Relaxed structures: Lu3Al on amorphous Al2O3

The learned potential PET-MAD made the oxide and the electrode by melting and quenching. DFT then relaxed the atoms toward forces of 0.1 eV/Å.

A periodic stack of oxide and electrode (Al70Lu34O87), relaxed in r2SCAN:
191
Lattice="10.5 0 0 0 10.5 0 0 0 26.871" pbc="T T T"
O 8.78 2.648 0.34
O 0.846 6.877 0.378
Al 1.588 3.104 0.469
O 6.419 6.812 0.509
O 3.307 2.512 0.624
O 9.052 5.942 0.632
Al 4.738 1.429 0.709
Al 8.31 10.265 0.69
O 8.843 8.498 0.834
O 0.241 4.139 1.043
O 2.127 9.579 1.121
Al 5.101 5.841 1.233
O 1.01 1.563 1.44
O 3.485 6.48 1.515
Al 7.367 7.859 1.556
Al 10.479 5.719 1.748
O 6.746 9.459 1.664
Al 8.909 2.423 2.097
O 8.386 0.732 2.188
O 5.571 1.428 2.294
O 7.594 3.494 2.718
O 5.687 5.16 2.733
Al 2.124 9.627 2.842
Al 6.755 0.141 2.965
O 1.11 6.364 2.963
Al 2.802 6.613 3.122
O 7.279 7.096 3.135
Al 0.999 1.409 3.186
O 10.164 2.619 3.341
Al 7.609 5.241 3.266
O 9.375 5.537 3.289
O 2.753 0.662 3.436
O 0.478 10.147 3.414
Al 6.182 2.646 3.459
O 2.86 8.28 3.775
O 3.333 5.341 4.196
O 7.04 1.352 4.346
O 6.036 9.471 4.273
Al 0.032 6.307 4.395
Al 5.142 5.136 4.473
Al 6.526 7.772 4.59
O 5.115 3.359 4.676
O 1.391 2.085 4.979
Al 0.068 3.236 4.957
O 7.117 4.992 4.966
O 0.065 7.857 5.118
Al 0.122 9.584 5.051
Al 2.649 0.907 5.199
O 0.737 4.88 5.304
O 5.238 6.749 5.268
Al 2.775 8.429 5.603
O 4.291 1.086 5.791
O 9.082 2.915 5.813
Al 2.478 5.172 5.776
O 7.74 7.935 5.824
O 1.797 9.906 5.76
Al 5.407 10.197 5.797
O 9.249 10.489 5.757
Al 7.968 1.432 5.854
Al 7.845 4.116 6.317
O 2.684 6.85 6.331
Al 4.824 2.765 6.421
O 4.321 8.916 6.405
O 6.886 0.076 6.74
O 6.793 2.709 6.704
O 3.424 3.994 6.658
Al 8.232 9.402 6.721
Al 4.581 7.136 7.133
O 8.587 5.305 7.383
Al 7.928 6.941 7.365
O 6.259 7.075 7.819
O 8.894 8.34 7.93
Lu 6.506 1.945 8.871
Lu 3.656 3.959 8.895
Lu 3.73 10.236 9.279
Lu 9.511 4.559 9.352
Lu 2.454 7.042 9.744
Al 1.459 1.944 9.755
Lu 5.733 6.997 9.882
Lu 9.184 8.824 9.956
Lu 9.079 1.588 10.864
Al 6.61 4.09 10.996
Al 6.506 10.202 11.005
Al 8.224 6.381 11.265
Lu 4.296 1.973 11.485
Al 3.951 5.347 11.689
Lu 1.264 10.184 11.738
Lu 4.1 8.697 12.115
Lu 1.483 3.7 12.226
Lu 0.464 6.958 12.173
Al 8.904 4.15 12.597
Lu 8.485 9.126 13.092
Lu 6.994 1.817 13.364
Lu 6.369 6.126 13.419
Lu 10.303 1.667 14.17
Lu 2.978 6.561 14.294
Lu 3.116 0.636 14.464
Lu 4.405 3.676 14.474
Lu 5.755 9.292 14.832
Lu 10.107 5.565 14.885
Lu 0.67 8.737 15.282
Al 1.782 3.426 15.577
Al 7.915 7.486 15.618
Lu 7.351 4.215 15.949
Al 5.833 1.526 16.227
Al 5.171 6.353 16.322
Lu 8.569 0.141 16.494
Al 3.541 8.653 16.711
Al 10.005 3.315 16.952
Lu 1.413 0.909 17.194
Lu 1.963 5.878 17.393
Lu 4.452 3.586 17.912
Lu 6.419 8.62 18.011
Lu 9.35 6.837 18.1
Al 1.474 8.623 18.268
Lu 7.658 2.493 18.812
Lu 4.355 0.502 18.913
O 2.711 4.559 18.883
O 7.326 7.087 19.28
O 5.51 2.399 19.537
Lu 1.194 2.991 19.519
Lu 9.707 9.945 19.809
Al 6.407 5.683 19.892
O 9.55 7.72 20.125
O 7.437 4.228 20.357
O 4.931 4.787 20.466
Al 3.188 4.919 20.535
Al 0.671 6.913 20.556
Al 6.742 0.312 20.678
Al 9.258 4.146 20.885
O 7.829 9.486 20.942
Al 7.953 7.708 21.04
O 5 10.385 21.022
O 2.46 6.365 21.111
Al 5.827 3.246 21.159
O 2.456 3.497 21.24
O 10.348 5.499 21.477
O 6.527 6.629 21.518
O 7.13 1.818 21.708
O 0.892 8.09 21.938
O 4.507 2.3 22.156
Al 4.284 0.55 22.462
O 9.072 3.819 22.653
Al 2.327 7.156 22.673
O 8.613 7.676 22.718
O 5.969 4.096 22.821
O 2.559 0.889 22.937
Al 2.764 2.789 22.867
Al 5.787 5.822 22.897
Al 8.2 2.372 23.07
Al 0.066 4.88 23.243
O 4.136 6.465 23.338
O 1.205 3.451 23.419
Al 10.275 7.836 23.376
O 3.005 8.707 23.478
Al 5.407 2.59 23.782
O 0.962 6.426 23.75
O 0.172 9.555 23.889
Al 1.873 10.038 23.856
O 5.202 0.69 23.969
O 9.533 1.543 24.013
Al 7.621 7.988 24.197
O 7.081 2.397 24.408
O 3.828 3.189 24.417
O 6.728 6.37 24.351
Al 4.239 7.827 24.443
O 7.803 9.778 24.393
Al 0.19 2.748 24.638
Al 9.382 10.427 24.737
O 5.754 8.6 24.765
O 10.018 4.323 25.06
O 9.239 7.609 25.059
Al 6.138 10.306 25.21
O 2.076 10.23 25.6
O 1.065 2.094 25.947
Al 6.525 5.69 25.943
O 3.352 7.693 26.005
Al 3.958 3.627 26.148
O 7.514 4.339 26.148
Al 7.245 2.506 26.192
O 7.201 0.641 26.439
O 5.498 2.594 26.492
O 2.426 4.6 26.508
O 4.911 5.138 26.479
O 9.841 10.466 26.471
Al 3.212 9.385 26.64
Al 9.243 4.33 26.652
Al 9.749 7.386 26.682
O 4.652 10.373 26.69
Al 2.464 6.329 26.827
Al 1.001 0.502 26.864

A periodic stack of oxide and electrode (Al70Lu34O87), relaxed in r2SCAN:
191
Lattice="10.5 0 0 0 10.5 0 0 0 26.1542" pbc="T T T"
O 9.989 0.788 0.022
O 6.945 7.293 0.163
O 2.447 1.523 0.409
O 2.261 9.661 0.403
Al 2.265 7.841 0.604
O 4.186 7.866 0.607
Al 8.343 0.914 0.739
Al 0.421 9.828 0.736
O 5.224 3.415 1.096
Al 6.788 4.287 1.209
O 0.162 2.983 1.269
Al 1.36 4.301 1.317
O 0.504 8.142 1.362
Al 2.65 0.444 1.905
Al 7.069 7.255 1.945
O 0.025 5.295 1.96
O 2.621 6.839 2.02
O 6.413 5.656 2.226
O 0.893 0.276 2.317
O 8.616 0.613 2.395
O 7.834 3.6 2.391
Al 4.143 7.88 2.393
Al 4.146 3.398 2.546
Al 9.581 3.821 2.507
O 2.675 4.354 2.476
Al 10.413 6.974 2.5
O 8.66 7.278 2.725
O 5.906 8.377 2.703
O 3.654 1.708 2.912
O 3.423 9.446 2.962
Al 10.062 0.915 3.347
Al 2.46 5.891 3.542
O 10.044 2.7 3.844
O 5.059 4.05 3.938
Al 6.897 4.543 3.921
O 0.898 6.723 3.987
O 3.844 7.041 4.109
Al 6.223 9.406 4.15
O 8.802 5.089 4.229
O 5.9 0.627 4.476
Al 4.219 1.25 4.534
Al 8.297 6.974 4.525
O 7.718 8.789 4.68
Al 3.288 9.001 4.748
O 6.686 6.235 4.764
O 10.167 0.1 4.911
O 2.402 4.805 4.984
O 7.514 3.056 5.112
Al 9.209 3.604 5.148
O 3.081 0.188 5.264
Al 5.16 6.84 5.372
O 5.069 8.691 5.444
O 9.521 7.634 5.584
Al 3.914 4.143 5.692
Al 0.707 7.321 5.667
O 1.913 8.558 5.729
O 4.334 2.442 5.806
Al 9.021 9.482 5.759
Al 6.867 1.562 5.851
O 4.699 5.541 6.436
Lu 1.291 0.013 6.527
O 7.735 0.111 6.501
O 10.281 3.947 6.476
Al 1.413 4.64 6.47
O 1.023 6.259 7.046
O 2.734 3.81 7.238
O 10.12 9.446 7.207
Al 4.933 2.092 7.534
Lu 6.059 9.626 7.522
Lu 9.481 4.564 8.494
Lu 5.237 5.165 8.529
Lu 7.291 2.099 8.995
Lu 1.272 6.992 9.133
Lu 9.345 9.692 9.095
Lu 2.535 3.098 9.227
Al 7.289 7.294 9.216
Al 4.648 0.744 9.749
Al 10.359 1.888 9.829
Lu 4.358 8.176 10.013
Lu 1.941 10.255 10.202
Al 7.483 4.908 10.611
Al 3.229 5.524 10.765
Lu 6.946 9.848 11.111
Lu 0.324 4.449 11.519
Lu 9.348 7.264 11.487
Lu 4.872 3.24 11.784
Lu 8.159 2.486 11.903
Al 2.054 7.851 12.113
Al 1.901 2.011 12.217
Lu 5.691 6.527 12.331
Lu 10.096 10.43 12.375
Lu 4.241 10.418 12.704
Lu 2.666 5.297 13.705
Lu 8.151 5.019 13.961
Lu 7.792 8.723 14.044
Al 3.204 2.29 14.514
Lu 6.816 1.575 14.56
Lu 0.038 2.837 14.604
Lu 1.782 9.711 14.614
Lu 0.061 6.907 14.65
Lu 5.319 4.479 15.11
Lu 4.771 7.857 15.163
Al 9.65 0.052 15.526
Al 4.29 0.234 15.751
Al 2.467 3.959 16.48
Al 2.239 6.661 16.6
Lu 7.626 6.842 16.87
Al 7.397 3.531 16.996
Lu 7.012 10.123 17.01
Al 4.776 2.366 17.198
Lu 1.58 1.279 17.271
Lu 10.221 4.787 17.601
Lu 0.006 8.427 17.863
Lu 3.512 9.093 17.921
Lu 4.574 5.569 18.056
O 8.365 8.849 18.205
O 1.624 9.902 18.58
O 7.234 0.608 19.028
O 4.474 1.667 18.961
Al 8.669 2.372 19.267
O 9.793 0.904 19.36
O 10.034 3.623 19.452
O 4.91 9.522 19.544
Al 8.616 10.015 19.559
O 1.795 1.797 19.73
O 4.674 4.097 19.666
Al 5.638 0.634 19.781
Al 8.107 6.237 19.815
Al 0.816 0.146 19.993
Al 3.483 2.764 19.99
O 4.955 6.673 20.04
O 10.212 9.022 20.132
Al 0.866 3.174 20.453
O 2.292 4.174 20.613
Al 4.698 8.239 20.7
Al 5.449 5.155 20.764
O 7.182 4.996 20.859
O 8.272 2.376 21.16
O 8.167 7.325 21.289
O 8.216 9.967 21.284
O 5.934 1.119 21.423
O 3.25 8.618 21.653
Al 9.376 8.582 21.735
O 1.102 0.019 21.79
O 3.793 2.544 21.85
Al 8.214 3.999 21.883
O 5.643 8.498 22.145
Al 7.676 0.918 22.16
O 0.616 2.726 22.167
Al 3.123 4.15 22.159
O 9.642 4.862 22.279
O 4.711 4.997 22.363
Al 1.758 9.013 22.459
Al 7.107 7.718 22.69
O 0.347 8.006 22.724
Al 5.043 1.705 22.896
Al 0.432 1.188 22.956
Al 4.237 9.184 23.207
O 9.269 0.719 23.337
Al 0.286 4.115 23.296
O 7.334 3.789 23.433
O 2.009 4.778 23.384
O 8.363 8.646 23.498
O 4.094 0.434 23.662
O 6.641 0.884 23.685
O 6.732 6.377 23.837
Al 5.699 4.755 23.851
O 2.576 9.164 24.009
O 5.06 3.064 24.329
O 1.411 1.255 24.386
Al 0.284 7.524 24.5
O 5.376 8.765 24.565
Al 9.017 9.942 24.581
O 10.022 3.241 24.695
Al 8.257 3.362 24.905
Al 2.692 5.386 24.943
O 9.62 6.324 24.868
O 4.485 5.752 24.954
Al 6.134 10.309 25.019
Al 2.793 0.286 25.081
Al 7.961 6.364 25.167
O 10.405 9.078 25.228
O 1.821 6.904 25.28
Al 5.278 7.305 25.546
O 7.56 4.753 25.839
O 7.718 10.106 25.816
Al 0.786 2.17 25.892
Al 5.468 2.303 25.892
O 1.978 4.139 25.891
O 5.045 0.655 26.096
O 7.398 2.27 26.075

A periodic stack of oxide and electrode (Al70Lu34O87), relaxed in r2SCAN:
191
Lattice="10.5 0 0 0 10.5 0 0 0 27.2028" pbc="T T T"
O 2.072 8.933 0.136
O 8.496 8.197 0.399
O 6.33 10.4 0.488
O 0.751 0.765 0.676
O 8.42 1.755 0.752
O 5.908 7.274 0.77
Al 6.826 8.727 0.966
Al 6.58 5.701 1.053
Al 9.507 6.935 1.177
Al 2.419 0.998 1.408
Al 3.414 5.877 1.506
Al 9.938 1.532 1.613
O 4.976 4.861 1.566
Al 1.891 8.432 1.814
Al 7.211 0.79 1.999
O 3.078 2.529 1.989
O 8.131 6.097 2.013
O 5.963 2.036 2.144
O 0.454 7.389 2.129
Al 4.743 3.222 2.432
O 2.072 5.027 2.351
O 3.213 7.427 2.532
O 2.178 10.089 2.518
O 7.043 9.433 2.598
O 0.485 2.377 2.841
O 8.855 0.965 2.971
Al 2.156 3.355 3.343
Al 1.026 6.037 3.458
Al 8.271 5.618 3.718
O 3.978 3.807 3.938
O 9.993 5.284 3.919
O 7.266 4.28 4.094
Al 2.019 0.029 4.227
Al 9.99 1.603 4.168
Al 6.867 8.688 4.206
Al 3.497 7.708 4.335
O 2.483 1.699 4.423
O 7.953 7.22 4.524
O 5.357 7.777 4.544
O 1.446 7.315 4.652
O 0.332 0.13 4.812
O 1.7 4.516 4.763
O 3.185 9.393 4.901
O 5.357 1.973 5.307
O 7.156 9.996 5.295
O 9.778 2.819 5.376
Al 6.402 3.542 5.401
Al 3.608 4.703 5.453
Al 0.07 4.423 5.556
O 3.579 6.452 5.605
Al 3.648 1.963 5.696
O 5.421 4.918 5.982
Al 6.519 0.837 6.144
Al 5.333 6.788 6.122
Al 8.46 7.098 6.229
O 7.435 2.374 6.374
O 9.48 5.647 6.447
Al 0.894 7.514 6.352
O 9.742 8.314 6.371
Al 10.427 9.951 6.433
O 3.285 3.397 6.651
Al 3.235 9.514 6.71
O 3.402 0.733 6.917
O 1.504 9.162 6.883
Al 9.072 2.479 7.045
O 6.9 7.002 7.07
O 0.69 3.806 7.234
O 4.46 8.286 7.211
O 9.769 0.799 7.297
O 5.902 0.3 7.695
O 1.221 6.549 7.763
Al 2.214 3.47 8.139
Al 5.35 9.264 8.521
Lu 10.104 5.09 8.551
Lu 4.448 1.473 8.806
Lu 2.779 6.755 9.171
Lu 6.705 6.723 9.251
Lu 10.056 1.171 9.415
Al 4.548 4.417 9.778
Al 7.701 9.734 9.984
Lu 7.282 3.114 10.092
Lu 2.397 10.064 10.409
Lu 10.172 8.187 10.614
Lu 2.18 2.866 11.11
Al 0.852 5.455 11.166
Al 8.536 5.605 11.222
Lu 5.106 9.429 11.336
Al 9.818 3.206 11.699
Al 0.314 0.417 12.119
Al 7.585 7.993 12.148
Lu 5.447 5.822 12.296
Lu 2.513 7.388 12.464
Lu 7.869 0.587 12.648
Lu 4.841 2.285 12.616
Lu 7.579 3.695 13.603
Al 2.759 4.554 13.657
Lu 10.294 5.458 13.816
Lu 2.769 10.391 13.776
Lu 10.031 8.731 13.87
Lu 5.66 8.919 14.484
Lu 0.074 2.007 14.6
Al 7.545 6.621 14.571
Al 3.096 2.409 15.321
Lu 5.129 5.009 15.607
Lu 5.995 1.705 15.784
Lu 2.72 7.517 15.771
Al 0.912 9.901 16.196
Lu 1.328 4.58 16.498
Lu 8.513 10.197 16.48
Lu 8.534 3.931 16.58
Lu 9.525 7.023 16.619
Lu 3.66 10.489 17.214
Lu 6.197 7.675 17.379
Al 3.814 2.972 17.731
Lu 0.409 1.675 18.063
O 8.98 0.688 18.556
Al 7.248 1.411 18.592
Lu 3.392 5.782 18.553
Lu 1.117 8.358 18.75
Lu 6.357 4.416 18.866
Lu 10.258 5.027 19.304
Al 8.469 9.642 19.529
Al 3.112 2.006 20.035
O 7.064 0.189 20.115
O 10.483 6.953 20.076
O 2.303 9.201 20.446
O 10.168 9.572 20.414
O 7.06 5.827 20.517
O 3.254 6.257 20.65
O 5.224 8.442 20.734
O 1.284 1.647 20.825
O 4.611 1.13 20.881
O 6.606 3.402 20.961
O 9.51 3.671 20.974
Al 3.457 8 20.999
Al 5.675 10.203 21.093
Al 1.127 10.358 21.099
O 3.578 3.409 21.205
O 8.076 8.345 21.163
Al 6.621 7.362 21.256
Al 9.795 8.003 21.291
Al 7.943 4.471 21.358
Al 5.173 2.697 21.613
Al 0.45 2.983 21.784
Al 2.938 4.938 21.843
O 1.145 4.67 22.103
O 8.607 5.472 22.719
O 3.098 7.949 22.744
O 0.132 7.41 22.779
O 0.873 9.94 22.785
O 5.513 9.989 22.876
O 6.103 7.062 23.006
Al 10.412 5.665 23.067
O 2.989 1.144 23.151
O 5.549 2.303 23.282
O 3.826 5.293 23.267
O 0.38 2.308 23.413
Al 4.577 0.856 23.625
Al 4.301 6.886 23.597
Al 1.497 8.364 23.645
Al 1.505 0.727 23.841
Al 7.335 6.072 23.907
O 6.567 4.681 24.498
Al 5.688 9.171 24.529
O 0.043 4.969 24.677
Al 5.57 3.322 24.763
O 2.097 9.531 24.938
Al 0.272 3.101 25.05
O 1.728 7.016 24.954
O 4.456 7.892 25.065
O 7.235 8.976 25.127
O 4.941 0.137 25.2
O 8.445 6.639 25.174
O 3.978 3.05 25.285
O 1.269 1.407 25.502
O 10.091 9.351 25.726
O 9.18 3.299 25.817
Al 8.671 8.39 25.805
Al 9.029 5.143 26.005
Al 2.851 7.967 25.999
O 6.303 2.321 26.14
Al 2.688 2.438 26.14
Al 1.339 5.637 26.118
O 1.538 3.801 26.224
Al 1.003 10.127 26.347
Al 5.283 0.938 26.718
Al 7.785 2.917 26.834
O 7.569 4.676 27.145
O 10.248 5.921 27.084
O 2.772 6.358 27.107
O 3.489 1.14 27.171

A periodic stack of oxide and electrode (Al70Lu34O87), relaxed in r2SCAN:
191
Lattice="10.5 0 0 0 10.5 0 0 0 26.3764" pbc="T T T"
Al 8.024 7.045 0.011
O 5.568 3.125 0.098
O 8.441 0.45 0.248
O 6.329 6.512 0.163
O 4.175 8.255 0.326
Al 5.364 4.996 0.399
O 3.621 4.997 0.904
Al 2.556 7.495 0.958
Al 7.006 3.016 1.081
O 1.113 6.158 1.117
O 7.748 8.431 1.148
O 4.579 0.773 1.169
Al 5.77 7.94 1.286
Al 3.027 10.376 1.297
Al 0.725 2.105 1.38
O 6.573 4.518 1.843
Al 8.468 0.755 1.939
O 1.701 3.438 1.853
O 2.128 9.002 1.902
O 1.953 1.018 2.096
O 6.938 1.614 2.184
O 9.791 1.867 2.374
Al 2.435 5.003 2.355
O 8.732 6.392 2.386
O 5.465 9.315 2.446
Al 10.477 6.297 2.485
O 3.08 6.726 2.626
Al 5.511 0.586 2.782
O 5.987 6.981 2.808
Al 8.752 8.344 2.835
Al 7.191 5.708 2.973
O 0.016 7.978 3.024
O 8.964 10.09 3.057
Al 2.594 2.376 3.191
Al 1.297 9.078 3.52
O 3.38 3.99 3.587
O 0.889 5.32 3.575
O 4.105 1.372 3.694
Al 10.138 1.149 4.043
Al 6.146 8.573 3.979
Al 3.494 7.215 4.245
O 1.165 2.197 4.336
O 7.817 7.974 4.353
O 6.374 10.415 4.355
O 7.584 5.151 4.615
O 2.585 8.666 4.674
O 0.543 10.213 4.665
O 4.945 7.841 5.068
O 8.901 1.554 5.213
Al 3.678 4.398 5.272
Al 0.95 5.648 5.299
O 2.781 5.952 5.336
Al 4.53 1.601 5.414
O 6.156 2.36 5.405
Al 7.298 0.912 5.467
Al 8.205 6.689 5.622
O 10.062 6.663 5.71
Al 6.766 4.026 5.789
O 5.206 4.866 5.93
Al 1.448 2.607 6.014
O 3.254 2.775 5.95
O 4.441 0.151 6.349
O 0.879 4.227 6.347
Al 3.478 9.136 6.289
Al 0.548 10.14 6.464
O 0.583 1.394 6.983
Lu 5.176 6.747 7.07
O 9.832 9.102 7.128
O 7.409 0.493 7.189
O 7.834 3.778 7.155
O 2.077 9.795 7.263
Al 10.281 7.313 7.492
Lu 8.919 2.033 7.739
Al 0.819 4.631 8.211
Lu 5.636 10.205 8.188
Lu 8.024 5.407 8.593
Lu 2.167 1.109 8.833
Lu 2.583 8.071 8.842
Lu 8.761 9.193 9.063
Lu 3.116 4.609 10.118
Lu 0.299 6.504 10.227
Lu 5.473 2.173 10.377
Lu 5.452 7.003 10.458
Lu 0.127 3.303 10.771
Al 3.863 9.919 10.916
Al 6.567 9.639 11.146
Al 8.192 7.156 11.191
Lu 0.849 9.933 11.243
Lu 8.321 1.429 11.487
Al 7.565 4.581 11.454
Al 2.811 1.867 12.018
Lu 2.95 7.239 12.414
Lu 4.858 4.311 12.873
Al 1.875 4.432 12.97
Lu 8.823 9.282 13.029
Lu 9.939 5.846 13.506
Lu 5.492 0.387 13.629
Lu 0.092 1.917 13.842
Lu 6.734 6.854 13.832
Lu 7.654 3.464 14.222
Lu 2.125 9.888 14.321
Lu 3.146 2.514 15.097
Al 8.221 0.601 15.232
Al 4.49 8.198 15.183
Lu 2.629 6.06 15.579
Lu 9.842 8.325 15.68
Al 5.417 4.936 15.875
Al 6.84 8.975 16.03
Al 5.926 2.085 16.23
Lu 0.482 4.045 16.544
Al 8.586 2.549 16.792
Lu 8.303 5.629 16.798
Lu 0.408 0.75 17.03
Lu 4.076 10.42 17.153
Lu 3.737 3.635 18.085
Lu 5.481 7.22 18.073
Al 8.44 8.155 18.136
Lu 7.377 0.301 18.358
O 9.85 5.115 18.374
Lu 0.747 6.85 18.404
O 3.321 0.234 19.244
O 0.471 0.491 19.253
O 8.216 9.158 19.636
O 1.683 8.275 19.745
Al 1.82 10.017 19.823
Al 4.846 0.891 19.954
O 8.174 1.488 20.001
Al 9.409 4.534 19.962
Al 9.912 1.513 20.183
O 3.017 3.52 20.171
O 5.962 7.538 20.209
O 5.32 2.755 20.255
O 0.056 3.181 20.303
O 1.18 5.862 20.388
O 7.797 4.129 20.537
Al 7.017 2.597 20.684
Al 1.526 4.144 20.72
Al 7.341 8.405 20.919
Al 2.358 7.155 21.014
Al 4.407 4.109 21.212
O 3.599 5.803 21.312
O 3.776 8.251 21.349
O 9.447 5.523 21.457
Al 4.991 6.899 21.58
O 1.924 10.306 21.614
O 5.881 5.21 21.721
O 4.53 0.633 21.803
O 9.771 0.796 21.883
Al 7.708 5.41 21.939
O 7.74 7.192 22.168
Al 3.541 9.741 22.16
O 6.931 1.882 22.357
O 1.305 4.39 22.449
Al 0.331 5.939 22.434
O 7.185 9.525 22.359
Al 8.092 0.542 22.571
O 1.38 7.391 22.618
Al 0.768 0.486 22.74
O 4.65 3.43 22.896
Al 5.237 1.758 23.007
O 5.477 7.015 23.361
O 1.466 1.89 23.592
Al 5.547 5.085 23.583
Al 6.934 8.07 23.6
O 7.387 4.881 23.76
O 3.418 9.088 23.798
Al 0.816 3.549 23.88
O 10.174 5.665 24.053
Al 1.758 8.419 24.069
O 9.652 3.087 24.231
O 0.913 9.992 24.176
O 8.457 0.496 24.286
O 4.967 0.957 24.568
Al 8.781 4.545 24.845
O 8.267 8.079 24.911
O 6.15 9.225 25.04
O 4.586 4.963 25.052
Al 1.776 1.039 25.152
Al 4.394 9.484 25.229
O 1.492 4.516 25.259
Al 9.135 1.758 25.428
O 1.645 7.462 25.547
Al 7.815 9.748 25.492
O 2.981 2.439 25.738
Al 0.52 6.006 25.685
Al 3.123 4.203 25.76
O 2.88 10.378 25.92
O 0.353 1.576 26.123
Al 4.563 1.765 26.071
O 8.272 3.147 26.233
O 9.213 5.754 26.203

A periodic stack of oxide and electrode (Al70Lu34O87), relaxed in r2SCAN:
191
Lattice="10.5 0 0 0 10.5 0 0 0 26.3432" pbc="T T T"
O 10.238 0.137 0
O 7.705 8.885 0.255
Al 10.095 3.795 0.448
O 7.147 6.119 0.74
O 1.977 6.318 0.655
Al 0.349 6.765 0.864
O 1.372 3.6 1.101
O 4.512 2.123 1.223
O 9.281 2.357 1.227
O 4.268 5.028 1.244
O 6.72 3.67 1.431
O 2.527 9.956 1.434
Al 5.122 0.342 1.528
O 9.975 5.302 1.513
O 6.882 0.69 1.557
Al 10.105 0.806 1.654
Al 7.631 2.229 1.847
Al 5.031 3.597 2.011
Al 2.924 5.919 2.024
O 0.42 8.133 2.037
O 5.664 9.053 1.964
Al 7.44 9.491 1.995
O 1.002 1.447 2.4
Al 7.277 6.324 2.497
O 9.157 10.066 2.483
Al 1.955 8.752 2.599
O 3.231 7.553 2.744
O 8.004 7.902 2.771
Al 2.553 0.717 2.903
Al 1.492 3.231 2.853
O 4.299 0.321 3.142
Al 4.853 8.124 3.195
Al 9.742 5.045 3.303
O 5.724 6.575 3.333
Al 9.624 8.381 3.3
O 2.333 4.959 3.406
O 7.99 5 3.477
O 7.833 2.347 3.566
O 2.845 2.37 3.602
O 5.415 3.858 3.727
O 0.1 3.618 3.928
O 10.09 6.626 3.872
O 1.766 9.927 3.966
Al 7.165 3.695 4.524
O 6.826 10.425 4.452
Al 5.262 5.4 4.579
Al 5.126 0.068 4.715
O 4.674 8.833 4.829
Al 7.92 1.151 4.907
O 10.135 8.791 4.993
O 9.653 1.007 5.176
Al 2.489 5.276 5.233
Al 3 2.26 5.334
O 3.952 6.291 5.298
Al 0.552 10.337 5.425
Al 10.39 2.669 5.637
Al 10.259 7.078 5.555
O 4.418 1.322 5.746
O 6.473 4.894 5.739
O 1.447 1.604 5.85
O 7.208 2.475 5.935
O 3.284 3.854 5.964
O 1.177 6.101 6.035
Al 4.657 7.681 6.163
O 9.007 6.308 6.478
O 6.274 7.314 6.739
Lu 5.337 2.898 7.069
Al 7.359 5.888 7.084
O 0.766 9.951 7.189
O 3.874 8.015 7.651
Lu 10.435 5.21 7.803
Lu 8.357 2.661 8.137
Lu 1.202 1.437 8.353
Lu 2.002 8.596 8.414
Lu 9.287 9.513 8.643
Al 6.402 0.488 8.689
Lu 5.846 8.104 8.729
Lu 3.172 5.455 9.911
Al 5.68 2.701 10.123
Lu 7.393 5.236 10.283
Lu 10.448 7.054 10.638
Lu 10.208 3.514 10.733
Lu 4.244 10.203 10.7
Lu 8.107 0.82 11.172
Al 7.672 8.234 11.178
Lu 0.924 10.329 11.195
Lu 2.781 2.565 11.343
Al 5.271 7.089 11.392
Al 5.529 1.62 12.69
Lu 2.578 7.63 12.683
Al 7.704 3.385 12.805
Lu 4.736 4.655 12.925
Lu 9.698 8.877 13.331
Lu 10.457 1.901 13.572
Lu 5.861 8.981 13.556
Lu 0.332 5.133 13.712
Lu 3.119 0.382 13.781
Lu 7.635 6.156 13.956
Lu 7.804 0.788 14.532
Al 2.462 3.122 14.491
Al 3.23 8.478 15.448
Al 8.69 3.528 15.535
Al 0.763 7.572 15.486
Lu 5.452 2.898 15.661
Lu 2.961 5.51 15.864
Al 5.473 7.016 15.86
Lu 0.589 10.439 16.091
Lu 8.235 8.466 16.311
Al 2.952 1.569 16.589
Al 9.722 5.795 16.584
Lu 5.243 10.196 16.648
Lu 0.717 3.359 17.302
Lu 8.121 1.53 17.691
Lu 6.971 4.966 17.718
Lu 2.608 7.681 18.326
Al 3.956 4.907 18.508
Lu 4.693 2.093 18.897
Al 9.741 5.343 19.27
O 5.428 5.441 19.394
O 4.187 8.383 19.513
O 3.312 3.598 19.637
O 7.997 5.388 19.639
O 8.421 2.433 19.682
O 0.305 3.852 19.738
Al 5.571 9.534 19.656
O 6.807 7.994 19.943
O 7.207 10.476 19.947
O 9.818 8.976 20.247
Al 6.635 6.279 20.31
O 1.933 7.822 20.348
Al 8.138 9.049 20.401
O 0.907 1.7 20.702
Al 1.916 3.342 20.657
Al 7.374 1.504 20.762
Al 9.822 2.456 20.806
O 10.199 6.21 20.829
Al 0.341 7.845 20.989
O 5.76 2.132 21.104
Al 3.441 8.568 21.128
O 4.94 9.779 21.452
O 8.832 1.125 21.75
O 2.882 2.284 21.92
O 1.939 4.824 21.903
Al 1.777 0.928 21.977
O 2.383 9.78 22.008
Al 0.207 5.153 22.119
O 6.565 6.268 22.169
O 7.917 8.918 22.185
Al 4.537 2.576 22.305
O 10.036 3.524 22.272
O 3.67 7.321 22.445
O 4.685 4.336 22.617
Al 3.326 5.571 22.698
O 0.443 7.903 22.858
Al 6.824 7.832 23.014
Al 8.621 10.403 23.018
Al 5.382 10.374 23.061
Al 6.29 4.839 23.238
O 7.539 3.599 23.301
Al 1.438 9.259 23.425
O 0.829 0.473 23.462
O 6.997 0.487 23.491
O 4.68 1.445 23.71
O 9.913 5.59 23.651
O 5.465 8.724 23.785
Al 9.365 3.782 23.969
Al 9.604 7.317 24.089
Al 7.375 2.046 24.207
O 9.372 9.335 24.217
Al 3.978 7.731 24.325
O 9.102 1.764 24.35
O 3.28 5.996 24.421
O 7.728 7.232 24.423
O 2.636 8.997 24.755
Al 0.232 1.286 24.957
O 5.934 5.034 24.977
O 0.468 3.183 25.158
O 3.682 3.509 25.448
Al 4.756 1.99 25.608
O 6.447 2.525 25.566
O 2.013 1.255 25.675
O 8.742 4.212 25.665
Al 4.288 5.364 25.739
O 4.947 7.231 25.802
O 10.106 7.57 25.828
Al 9.304 9.189 25.946
Al 2.097 3.011 25.954
Al 6.736 7.461 25.97
O 4.56 0.202 26.111
Al 2.864 10.243 26.064
Al 7.085 4.426 26.205
